Relaxed structures from a DFT study of the reaction Hf-O + CH3OH → Hf-OCH3 + H-O of one molecule with one Hf-O bond in amorphous HfO2

They can include metastable forms, forms that only their symmetry keeps from distorting, and reference structures, such as a clean host or a free molecule. Many lattices were held, and may come from another functional. Learned potentials proposed many of the starting structures, and made any amorphous part.

A cell of the film after the reaction (1 C, 4 H, 36 Hf and 73 O atoms), relaxed in r2SCAN+rVV10:
114
Lattice="10.5653 0.1429 -0.1577 0.1421 10.8623 -0.1032 -0.16 -0.1012 11.0849" pbc="T T T"
O 4.455 1.261 0.071
O 1.781 2.55 0.149
Hf 7.533 8.969 0.065
Hf 1.46 9.319 0.208
O 4.187 3.838 0.261
Hf 10.533 6.408 0.26
O 8.423 10.808 0.348
O 0.315 0.234 0.424
O 6.829 2.368 0.456
Hf 5.377 5.911 0.825
O 10.312 4.371 0.906
O 6.043 7.827 1.025
Hf 8.361 3.638 1.177
Hf 4.304 10.521 1.23
Hf 2.35 4.253 1.325
O 0.581 8.048 1.403
O 3.569 5.96 1.57
Hf 5.196 2.616 1.669
O 6.229 10.309 1.706
O 9.283 1.962 1.839
O 2.279 10.327 1.837
O 6.381 4.422 1.944
Hf 0.718 1.182 2.081
O 9.586 6.435 2.058
O 8.175 8.963 2.158
Hf 7.936 0.333 2.41
O 3.75 1.41 2.447
O 10.232 10.387 2.475
O 1.603 5.641 2.663
O 1.331 3.072 2.819
O 3.93 3.83 2.996
O 5.394 6.503 3.009
Hf 9.923 8.183 2.998
O 4.282 9.215 3.011
O 6.559 1.86 3.058
O 8.569 4.332 3.095
Hf 6.245 8.537 3.14
Hf 10.523 4.953 3.341
H 10.495 10.56 3.397
Hf 3.511 5.797 3.695
O 7.703 7.086 3.787
H 10.419 2.391 3.866
Hf 6.821 5.214 3.895
O 1.538 0.837 3.957
Hf 2.746 10.007 4.086
O 9.057 0.871 4.159
Hf 2.866 2.458 4.241
O 1.159 8.789 4.181
O 7.058 10.438 4.221
H 8.818 2.842 4.276
O 10.53 6.662 4.446
C 9.59 2.091 4.488
O 4.041 0.621 4.788
O 2.34 4.434 4.933
O 9.249 8.764 4.931
Hf 6.1 1.484 5.039
O 6.691 3.513 5.19
O 10.334 4.217 5.245
O 5.024 5.444 5.195
O 3.049 7.272 5.173
O 5.895 8.056 5.254
H 10.044 2.015 5.482
O 8.014 5.448 5.649
Hf 8.704 10.57 5.673
O 4.481 2.694 5.832
Hf 1.126 7.523 5.84
Hf 7.809 7.481 5.83
O 7.753 1.596 6.239
O 2.045 2.145 6.262
Hf 8.607 3.597 6.282
O 2.591 10.186 6.253
O 10.154 0.44 6.616
Hf 4.571 7.224 6.6
Hf 1.315 4.01 6.706
Hf 3.653 0.944 6.815
Hf 5.369 4.258 6.873
O 7.714 9.309 6.862
O 5.575 0.506 6.963
O 1.181 5.996 7.289
O 0.453 8.704 7.278
O 6.186 6.25 7.415
O 3.736 5.247 7.458
O 10.105 3.67 7.646
O 8.795 7 7.63
O 5.153 8.867 7.751
Hf 1.171 10.683 7.807
O 7.286 4.013 7.959
O 3.147 7.649 8.19
Hf 6.612 10.199 8.249
O 2.833 0.728 8.675
O 4.889 2.884 8.669
Hf 9.939 8.188 8.74
O 2.016 3.717 8.755
O 7.403 1.075 8.95
Hf 2.438 5.905 9.017
Hf 7.638 5.96 9.009
O 0.198 1.39 9.115
O 8.453 9.586 9.22
O 0.384 9.773 9.463
Hf 6.731 2.805 9.599
O 9.549 5.302 9.647
Hf 4.591 8.201 9.594
O 6.538 7.468 9.699
Hf 0.081 3.377 9.827
Hf 3.236 2.32 9.909
Hf 9.223 0.553 9.951
O 0.98 7.362 9.984
O 5.817 9.832 10.115
O 4.127 6.287 10.17
O 8.847 2.676 10.302
O 8.896 7.513 10.539
O 6.922 4.761 10.582
O 1.471 5.068 10.748
O 3.284 9.183 10.86

A cell of the film with the gas or its products, at a minimum along the reaction's path (1 C, 4 H, 36 Hf and 73 O atoms), relaxed in r2SCAN+rVV10:
114
Lattice="10.5653 0.1429 -0.1577 0.1421 10.8623 -0.1032 -0.16 -0.1012 11.0849" pbc="T T T"
Hf 7.57 8.897 0.014
O 4.51 1.199 0.085
O 4.305 3.72 0.121
Hf 10.566 6.355 0.271
Hf 1.41 9.404 0.251
O 8.45 10.732 0.334
O 6.891 2.298 0.449
O 0.258 0.293 0.644
Hf 5.508 5.827 0.739
O 10.357 4.262 0.914
H 2.49 6.981 0.925
O 6.177 7.738 1.048
Hf 8.396 3.589 1.192
H 4.047 7.769 1.176
Hf 2.372 4.04 1.266
Hf 4.247 10.57 1.291
O 0.315 8.205 1.411
C 3.027 7.687 1.533
Hf 5.227 2.587 1.638
O 3.812 5.468 1.621
H 2.64 8.683 1.576
O 6.192 10.208 1.634
O 6.471 4.363 1.941
O 9.158 1.924 2.022
O 9.603 6.304 2.047
O 2.2 10.359 2.002
O 8.233 8.923 2.138
Hf 7.834 0.298 2.344
O 3.763 1.389 2.448
Hf 0.454 0.952 2.541
O 1.613 5.424 2.498
O 1.34 2.837 2.795
O 2.994 7.429 2.898
O 6.52 1.788 3.03
O 5.504 6.472 3.014
O 4.054 3.66 3.107
Hf 9.872 8.008 3.061
Hf 6.353 8.468 3.124
O 8.614 4.218 3.15
H 3.711 8.164 3.187
O 4.402 9.304 3.181
O 9.786 10.713 3.287
Hf 0.04 4.574 3.442
Hf 3.581 5.62 3.728
O 7.835 7.09 3.816
Hf 6.926 5.183 3.894
O 7.227 10.414 4.142
O 1.576 0.793 4.231
O 1.151 8.764 4.239
Hf 2.941 2.366 4.291
Hf 2.735 9.977 4.286
O 0.139 6.252 4.55
O 4.13 0.604 4.826
O 2.329 4.335 4.911
Hf 6.219 1.445 5.007
O 10.421 3.63 5.072
O 9.51 8.451 5.1
O 6.779 3.482 5.223
O 5.104 5.403 5.206
O 5.972 8.028 5.244
O 3.055 7.16 5.324
Hf 9.109 10.494 5.282
O 8.222 5.4 5.595
O 8.155 1.524 5.72
O 4.59 2.675 5.824
Hf 1.09 7.432 5.833
Hf 7.844 7.431 5.912
Hf 8.722 3.5 6.15
O 10.444 0.429 6.346
O 2.761 10.153 6.34
O 2.229 2.112 6.399
Hf 4.636 7.19 6.609
Hf 1.317 3.894 6.688
O 7.972 9.44 6.672
O 5.818 0.57 6.896
Hf 3.841 0.938 6.876
Hf 5.481 4.211 6.871
O 1.256 5.902 7.292
O 6.388 6.257 7.313
O 0.613 8.681 7.359
O 10.131 3.695 7.599
O 3.942 5.271 7.57
O 8.891 6.998 7.665
O 5.271 8.867 7.7
Hf 1.252 10.683 7.779
O 7.354 3.945 7.947
Hf 6.811 10.155 8.114
O 3.224 7.644 8.194
O 4.974 2.732 8.566
O 2.916 0.644 8.676
O 2.081 3.708 8.696
Hf 10.034 8.197 8.755
O 7.541 1.054 8.876
O 0.179 1.359 9.027
Hf 2.517 5.869 9.005
Hf 7.714 5.941 9.01
O 8.533 9.539 9.197
O 0.416 9.835 9.527
Hf 6.794 2.739 9.576
Hf 4.601 8.293 9.57
O 9.602 5.23 9.687
O 6.502 7.375 9.69
Hf 0.141 3.332 9.792
Hf 3.321 2.259 9.853
Hf 9.283 0.54 9.992
O 5.962 9.809 9.997
O 1.009 7.38 10.072
O 8.903 2.629 10.333
O 4.109 6.381 10.255
O 8.88 7.394 10.481
O 6.927 4.708 10.553
O 1.534 5.046 10.758
O 3.255 9.412 10.751
O 1.683 2.436 11.009

A cell of the film with the gas or its products, at a minimum along the reaction's path (1 C, 4 H, 36 Hf and 73 O atoms), relaxed in r2SCAN+rVV10:
114
Lattice="10.5653 0.1429 -0.1577 0.1421 10.8623 -0.1032 -0.16 -0.1012 11.0849" pbc="T T T"
Hf 7.567 8.942 0.01
O 4.567 1.244 0.055
O 4.272 3.751 0.121
Hf 10.557 6.366 0.257
Hf 1.431 9.387 0.251
O 8.485 10.77 0.314
O 6.906 2.357 0.483
O 0.28 0.277 0.639
Hf 5.472 5.871 0.701
O 10.386 4.264 0.914
H 2.493 6.961 1.106
O 6.219 7.755 1.054
Hf 8.399 3.649 1.197
H 4.033 7.802 1.226
Hf 2.36 4.043 1.259
Hf 4.291 10.592 1.272
O 0.309 8.19 1.398
O 6.281 10.261 1.536
Hf 5.216 2.648 1.645
O 3.828 5.444 1.694
C 3.047 7.694 1.677
H 2.611 8.669 1.675
O 9.195 1.981 2.003
O 6.447 4.459 1.957
O 9.584 6.278 2.031
O 2.226 10.35 1.978
O 8.282 8.976 2.135
Hf 7.868 0.379 2.309
O 3.742 1.434 2.386
Hf 0.488 0.933 2.543
O 1.607 5.4 2.554
O 1.337 2.817 2.817
O 6.513 1.823 3.024
O 5.443 6.636 3.019
H 4.558 7.173 3.047
O 3.116 7.465 3.039
Hf 9.865 7.98 3.048
Hf 6.406 8.64 3.116
O 4.523 9.473 3.061
O 4.069 3.647 3.193
O 8.573 4.227 3.176
O 9.783 10.783 3.297
Hf 0.011 4.536 3.466
Hf 3.411 5.56 3.81
O 7.786 7.102 3.797
Hf 6.884 5.21 3.917
O 7.224 10.446 4.106
O 1.637 0.672 4.192
O 1.114 8.696 4.19
Hf 2.801 9.791 4.158
Hf 2.925 2.295 4.287
O 0.081 6.216 4.565
O 4.145 0.583 4.788
O 2.249 4.277 4.936
Hf 6.187 1.47 4.997
O 10.373 3.6 5.089
O 9.474 8.466 5.075
O 6.735 3.505 5.229
O 5.063 5.422 5.194
O 5.938 8.08 5.238
Hf 9.102 10.519 5.268
O 2.982 7.1 5.399
O 8.18 5.417 5.59
O 8.124 1.539 5.715
Hf 1.029 7.419 5.838
O 4.549 2.657 5.853
Hf 7.809 7.46 5.901
Hf 8.676 3.51 6.163
O 2.756 10.077 6.267
O 10.418 0.442 6.356
O 2.191 2.043 6.404
Hf 4.615 7.216 6.606
Hf 1.276 3.837 6.72
O 7.949 9.464 6.651
Hf 3.815 0.845 6.826
O 5.808 0.594 6.895
Hf 5.44 4.21 6.883
O 1.215 5.874 7.296
O 6.359 6.284 7.306
O 0.581 8.686 7.345
O 10.091 3.681 7.615
O 3.922 5.29 7.574
O 8.87 7.023 7.652
O 5.248 8.906 7.693
Hf 1.26 10.672 7.748
O 7.332 3.971 7.95
Hf 6.807 10.183 8.105
O 3.211 7.658 8.199
O 4.984 2.795 8.6
O 2.934 0.616 8.658
O 2.067 3.705 8.697
Hf 10.021 8.209 8.757
O 7.545 1.076 8.875
O 0.211 1.366 9.023
Hf 2.488 5.882 8.993
Hf 7.699 5.962 9.002
O 8.537 9.563 9.181
O 0.441 9.833 9.515
Hf 6.797 2.755 9.589
Hf 4.595 8.313 9.562
O 9.588 5.236 9.689
O 6.483 7.39 9.69
Hf 3.333 2.249 9.838
Hf 0.14 3.332 9.808
Hf 9.31 0.552 9.976
O 5.96 9.829 9.98
O 1.007 7.378 10.061
O 8.908 2.64 10.334
O 4.073 6.405 10.264
O 8.872 7.413 10.468
O 6.913 4.738 10.557
O 1.528 5.052 10.764
O 3.274 9.401 10.771
O 1.695 2.434 11.009

A cell of the film after the reaction (1 C, 4 H, 36 Hf and 73 O atoms), relaxed in r2SCAN+rVV10:
114
Lattice="10.5653 0.1429 -0.1577 0.1421 10.8623 -0.1032 -0.16 -0.1012 11.0849" pbc="T T T"
O 1.83 2.569 -0.024
O 4.507 1.258 0.081
O 4.272 3.79 0.111
Hf 7.489 8.874 0.081
Hf 10.512 6.347 0.309
Hf 1.352 9.391 0.306
O 8.414 10.711 0.349
O 6.845 2.326 0.512
Hf 5.46 5.835 0.521
O 0.203 0.284 0.68
O 10.272 4.268 0.918
H 2.482 7.097 1.029
Hf 8.331 3.638 1.22
O 6.207 7.606 1.225
Hf 2.401 4.079 1.301
Hf 4.209 10.609 1.31
H 4.05 7.79 1.404
O 0.249 8.188 1.448
O 6.197 10.198 1.545
H 2.703 8.797 1.581
Hf 5.17 2.663 1.668
O 3.87 5.58 1.674
C 3.001 7.782 1.697
O 9.108 1.962 2.024
O 6.38 4.493 1.967
O 2.148 10.391 2.018
O 9.522 6.282 2.078
O 8.207 8.963 2.178
Hf 7.794 0.359 2.335
O 3.704 1.453 2.421
O 1.547 5.439 2.481
Hf 0.415 0.958 2.583
O 1.274 2.847 2.814
O 2.801 7.59 3.037
O 6.435 1.814 3.052
O 3.904 3.721 3.092
Hf 9.796 7.983 3.094
Hf 6.296 8.627 3.113
O 4.445 9.498 3.102
O 8.536 4.219 3.195
Hf 10.553 4.7 3.312
O 9.698 10.792 3.329
O 5.3 6.675 3.384
Hf 3.376 5.743 3.739
Hf 6.854 5.158 3.94
O 7.69 7.09 3.856
O 7.147 10.427 4.129
O 1.573 0.714 4.218
Hf 2.717 9.79 4.185
Hf 2.859 2.347 4.29
H 5.37 7.061 4.333
O 0.968 8.802 4.305
O 0.063 6.243 4.566
O 4.062 0.589 4.813
O 2.179 4.351 4.91
Hf 6.12 1.435 5.03
O 10.313 3.606 5.093
O 9.381 8.431 5.13
O 6.688 3.48 5.256
O 4.957 5.379 5.288
O 5.821 8.04 5.322
Hf 9.05 10.496 5.3
O 2.933 7.198 5.409
O 8.133 5.396 5.631
O 8.052 1.505 5.757
O 4.498 2.661 5.844
Hf 7.73 7.433 5.949
Hf 0.965 7.452 5.87
Hf 8.631 3.479 6.191
O 2.669 10.105 6.313
O 10.341 0.443 6.412
O 2.135 2.102 6.398
Hf 1.214 3.874 6.701
Hf 4.494 7.158 6.715
O 7.852 9.452 6.672
Hf 3.722 0.875 6.834
O 5.71 0.562 6.934
Hf 5.378 4.194 6.915
O 1.131 5.895 7.314
O 6.303 6.254 7.371
O 0.483 8.687 7.391
O 10.045 3.656 7.63
O 3.852 5.284 7.65
O 8.783 7.016 7.697
O 5.202 8.825 7.765
Hf 1.183 10.659 7.799
O 7.283 3.936 7.978
Hf 6.727 10.151 8.137
O 3.086 7.673 8.224
O 4.923 2.778 8.611
O 2.856 0.642 8.678
O 1.989 3.707 8.713
Hf 9.944 8.188 8.805
O 7.478 1.03 8.906
Hf 2.357 5.871 9.028
Hf 7.647 5.922 9.03
O 0.155 1.346 9.082
O 8.443 9.514 9.221
Hf 6.741 2.71 9.608
Hf 4.465 8.308 9.606
O 0.35 9.814 9.566
O 9.56 5.237 9.687
Hf 0.087 3.32 9.843
Hf 3.269 2.258 9.854
O 6.308 7.208 9.874
Hf 9.236 0.527 10.02
O 5.902 9.739 10.028
O 0.927 7.367 10.103
O 3.911 6.428 10.277
O 8.843 2.612 10.35
O 8.783 7.369 10.516
O 6.912 4.657 10.569
O 1.474 5.041 10.795
O 3.186 9.459 10.766
